Relaxed surfaces of WB6O12 (Pnnm)

Miller indices refer to the conventional cell with roughly a = 12.6 Å, b = 4.3 Å, c = 7.1 Å. A slab's termination, or an adsorbate's site, needn't be the most stable one. Unless it was free, the lattice is the bulk crystal's, which may come from another functional.

A (211) slab (48 B, 96 O and 8 W atoms), relaxed in r2SCAN:
152
Lattice="8.3632 0 0 -3.8752 14.7266 0 0 0 29.4615" pbc="T T F"
O 2.871 1.706 7.341
O 1.006 11.368 7.6
B 1.618 2.078 7.81
O 1.437 3.436 8.054
B 3.792 1.837 8.344
O 4.871 1.011 8.438
O 0.809 1.157 8.409
W 0.326 11.585 9.132
O -0.539 13.177 9.142
O 3.717 2.946 9.204
O -1.228 10.545 9.224
O 2.93 5.64 9.267
O 6.794 0.295 9.536
B 5.474 0.411 9.464
B 1.304 0.986 9.734
O -0.692 7.647 9.699
O 2.658 0.6 9.803
W 2.173 3.846 9.761
O 1.716 7.649 9.835
B 0.522 8.292 9.932
B 2.576 6.632 10.068
O 0.651 5.005 10.2
B -0.628 14.182 10.198
O 1.676 12.238 10.278
O 1.34 2.352 10.375
B -1.841 7.923 10.399
O 0.522 9.609 10.354
O 5.381 7.187 10.507
O 0.846 14.469 10.541
B -0.895 10.172 10.594
O -3.35 14.657 10.599
B 7.449 0.292 10.757
O -1.758 9.147 11.14
B 1.596 13.3 11.208
B 0.169 5.471 11.326
O -0.687 11.368 11.346
O 7.363 1.488 11.512
O -1.092 5.816 11.536
O 3.143 6.584 11.468
O -1.319 13.671 11.501
O 2.784 4.242 11.552
O 2.887 13.834 11.632
B 4.564 7.048 11.672
B -2.611 14.347 11.895
B -0.693 12.482 12.172
B 2.553 5.365 12.295
O 4.538 8.239 12.445
O 1.061 5.699 12.52
O 0.754 12.91 12.453
O 5.203 5.868 12.627
O 5.309 10.838 12.628
O 1.305 0.779 12.675
O 0.435 3.518 12.735
O -3.431 13.23 12.672
B 6.7 6.12 12.779
B 3.507 13.667 12.952
W -0.249 1.802 13.198
O -1.482 7.482 13.23
W -2.369 9.139 13.159
B -2.882 12.036 13.33
B 0.375 4.698 13.452
O -1.384 12.287 13.52
O 6.551 2.851 13.646
O 7.406 0.148 13.66
O 3.102 5.324 13.709
O -0.738 9.992 13.716
O 2.788 12.599 13.704
O -1.065 5.147 13.772
B 1.291 12.972 13.833
B 4.537 5.654 13.899
B 6.516 4.012 14.392
B -0.686 11.217 14.382
O 1.133 14.151 14.522
O 5.129 4.518 14.707
O 4.652 6.873 14.66
O 0.641 11.774 14.657
O 0.991 4.625 14.805
O 5.342 9.526 14.801
O 4.865 11.881 14.754
O 0.498 2.249 14.939
B 2.317 5.182 15.08
B 3.478 12.387 15.069
B 0.34 3.427 15.628
B 5.457 10.745 15.563
O 2.369 6.407 15.745
O 2.696 11.253 15.689
O 6.463 1.525 15.802
O 7.206 3.8 15.758
O -1.471 11.075 15.752
O 3.443 13.548 15.815
O 3.015 4.112 15.941
B 1.256 11.702 16.01
B 4.513 4.364 16.131
O 3.113 8.918 16.232
W 4 7.26 16.302
W 1.88 14.597 16.263
B 6.487 2.732 16.509
B 3.294 10.279 16.683
O 1.197 12.881 16.727
O 4.201 0.893 16.786
O 5.062 3.169 16.789
O 4.685 5.561 16.834
O 4.792 10.531 16.834
O 0.57 10.7 16.941
O 0.877 3.49 17.008
O 5.456 8.16 17.017
B -0.922 11.034 17.166
B 2.324 3.917 17.289
B 4.242 2.052 17.566
O 7.108 2.565 17.83
B 5.431 9.351 17.79
O 6.507 0.185 17.949
O 2.723 10.583 17.926
O -1.152 12.157 17.909
O 2.95 2.728 17.961
O -1.512 9.815 17.993
O 2.318 5.031 18.116
B 1.462 10.928 18.136
B 0.035 3.099 18.253
O 3.389 7.252 18.321
B 6.421 1.381 18.705
O 4.981 1.742 18.862
O 0.785 1.93 18.92
B 2.526 6.227 18.868
O 4.614 9.212 18.954
O 1.11 6.79 19.108
B 3.472 8.477 19.063
O 0.291 14.047 19.087
O -0.045 4.161 19.184
B 2.259 2.217 19.264
O 0.98 11.394 19.261
B -0.945 9.767 19.393
B 1.109 8.107 19.53
O -0.085 8.75 19.627
B 4.202 0.686 19.728
O 2.848 1.072 19.658
W -0.542 12.554 19.701
O 2.323 8.752 19.763
O 7.076 1.377 19.926
B 0.032 1.262 19.998
O 2.859 5.854 20.238
O -1.299 10.759 20.194
O 2.17 3.222 20.32
W 1.305 4.814 20.329
O -2.086 13.453 20.258
O 0.635 0.662 21.024
O 4.698 0.516 21.052
B -2.161 14.562 21.118
O 0.194 12.964 21.408
B 0.013 14.321 21.652
O 0.625 5.031 21.861
O -1.24 14.693 22.12

A (011) slab (36 B, 72 O and 6 W atoms), relaxed in r2SCAN:
114
Lattice="8.3632 0 0 0 12.7258 0 0 0 24.7584" pbc="T T F"
O 5.386 1.187 7.239
O 1.205 5.176 7.239
O 2.804 7.647 7.246
O 6.986 11.442 7.246
O 6.748 3.126 7.533
O 2.567 3.237 7.533
O 1.259 9.481 7.464
O 5.441 9.608 7.464
B 5.573 2.45 7.613
B 1.391 3.912 7.613
B 2.486 8.903 7.576
B 6.668 10.186 7.576
O 0.509 7.512 8.508
B 0.476 8.933 8.516
B 4.657 10.156 8.516
O 4.69 11.577 8.508
O 7.668 1.214 8.597
B 7.581 2.628 8.571
B 3.399 3.734 8.571
O 3.487 5.149 8.597
W 2.033 6.392 8.594
O 7.472 9.515 8.633
O 3.291 9.574 8.633
W 6.215 12.697 8.594
O 4.681 3.021 8.676
O 0.499 3.342 8.676
O 5.444 1.124 9.832
O 1.263 5.239 9.832
O 2.786 7.587 9.844
O 6.967 11.502 9.844
B 2.647 8.994 9.933
O 1.191 9.405 9.904
O 5.373 9.684 9.904
B 6.829 10.095 9.933
B 5.377 2.532 9.969
O 6.742 3.084 9.976
O 2.56 3.279 9.976
B 1.195 3.831 9.969
O 3.085 1.176 11.087
B 3.126 2.565 11.107
B 7.308 3.798 11.107
O 7.267 5.187 11.087
O 0.448 7.531 11.128
B 0.473 8.917 11.094
O 7.419 9.478 11.125
O 3.238 9.61 11.125
B 4.654 10.172 11.094
O 4.63 11.558 11.128
O 4.621 3.004 11.159
O 0.439 3.359 11.159
O 6.536 7.534 12.271
B 6.583 8.916 12.315
O 1.098 9.474 12.349
O 5.279 9.614 12.349
B 2.401 10.173 12.315
O 2.354 11.554 12.271
W 3.875 0 12.379
B 5.349 2.553 12.443
O 2.471 3.111 12.41
O 6.653 3.251 12.41
B 1.167 3.81 12.443
W 8.057 6.363 12.379
O 5.396 1.171 12.487
O 1.215 5.191 12.487
O 3.121 1.168 13.631
O 4.512 3.116 13.634
O 0.331 3.247 13.634
O 7.302 5.195 13.631
O 7.311 9.367 13.599
O 3.13 9.722 13.599
B 3.096 2.554 13.664
B 7.277 3.809 13.664
O 0.484 7.539 13.671
B 0.442 8.928 13.651
B 4.624 10.161 13.651
O 4.665 11.549 13.671
B 0.921 2.631 14.825
B 5.103 3.732 14.825
B 6.555 8.894 14.789
O 5.19 9.447 14.782
O 1.008 9.642 14.782
B 2.373 10.194 14.789
O 0.783 1.224 14.915
O 2.377 3.042 14.854
O 6.559 3.321 14.854
O 4.965 5.139 14.915
O 6.487 7.486 14.927
O 2.306 11.602 14.927
O 0.278 3.211 16.125
O 4.46 3.152 16.125
O 7.251 9.384 16.083
O 3.069 9.705 16.083
W 1.536 0.029 16.164
B 3.093 2.57 16.243
B 7.275 3.793 16.243
W 5.717 6.334 16.164
O 4.264 7.577 16.161
B 4.351 8.991 16.187
B 0.169 10.097 16.187
O 0.082 11.512 16.161
O 3.06 1.149 16.25
O 7.242 5.214 16.25
B 6.359 8.813 17.146
B 2.178 10.275 17.146
B 1.082 2.54 17.183
B 5.264 3.823 17.183
O 5.183 9.489 17.225
O 1.002 9.6 17.225
O 2.309 3.118 17.295
O 6.491 3.245 17.295
O 0.764 1.284 17.513
O 4.946 5.079 17.513
O 6.546 7.55 17.52
O 2.364 11.539 17.52

A (101) slab (24 B, 48 O and 4 W atoms), relaxed in r2SCAN:
76
Lattice="4.3321 0 0 0 14.5987 0 0 0 26.1019" pbc="T T F"
O 2.898 1.829 7.395
O 3.6 9.128 7.395
B 1.696 1.333 7.799
B 0.47 8.632 7.799
O 1.463 0.062 8.135
O 0.703 7.362 8.135
O 0.78 2.345 8.383
O 1.386 9.644 8.383
B 3.688 1.909 8.576
B 2.81 9.208 8.576
O 3.624 0.716 9.345
O 3.664 5.311 9.338
O 2.874 8.016 9.345
O 2.834 12.61 9.338
O 2.954 3.006 9.464
O 3.544 10.306 9.464
B 1.519 2.595 9.807
B 0.647 9.894 9.807
W 4.295 7 9.948
W 2.204 14.3 9.948
B 3.661 4.128 10.064
B 2.838 11.427 10.064
O 0.789 3.718 10.411
O 1.377 11.017 10.411
O 1.484 1.403 10.506
O 1.467 6.004 10.505
O 0.682 8.702 10.506
O 0.699 13.304 10.505
B 1.526 4.8 11.172
B 0.64 12.1 11.172
O 2.945 4.364 11.429
O 3.553 11.663 11.429
O 3.663 6.64 11.698
O 2.835 13.94 11.698
B 3.658 5.392 12.316
B 2.84 12.691 12.316
O 0.778 4.88 12.495
O 1.388 12.179 12.495
O 2.944 5.348 13.607
O 3.554 12.648 13.607
B 1.492 4.836 13.786
B 0.674 12.136 13.786
O 1.497 3.588 14.403
O 0.669 10.887 14.403
O 0.779 5.864 14.673
O 1.387 13.164 14.673
B 3.692 5.428 14.93
B 2.806 12.727 14.93
O 2.848 1.526 15.596
O 3.633 4.224 15.597
O 3.651 8.825 15.596
O 2.865 11.523 15.597
O 2.955 6.51 15.691
O 3.543 13.81 15.691
B 1.495 6.1 16.037
B 0.672 13.4 16.037
W 2.128 3.228 16.154
W 0.038 10.527 16.154
B 2.813 0.334 16.295
B 3.685 7.633 16.295
O 0.788 7.222 16.638
O 1.378 14.521 16.638
O 0.708 2.213 16.757
O 1.498 4.917 16.764
O 1.458 9.512 16.757
O 0.668 12.217 16.764
B 0.644 1.02 17.526
B 1.522 8.319 17.526
O 3.552 0.584 17.719
O 2.946 7.883 17.719
O 2.87 2.867 17.967
O 3.629 10.166 17.967
B 2.636 1.596 18.303
B 3.862 8.896 18.303
O 1.434 1.1 18.707
O 0.732 8.399 18.707
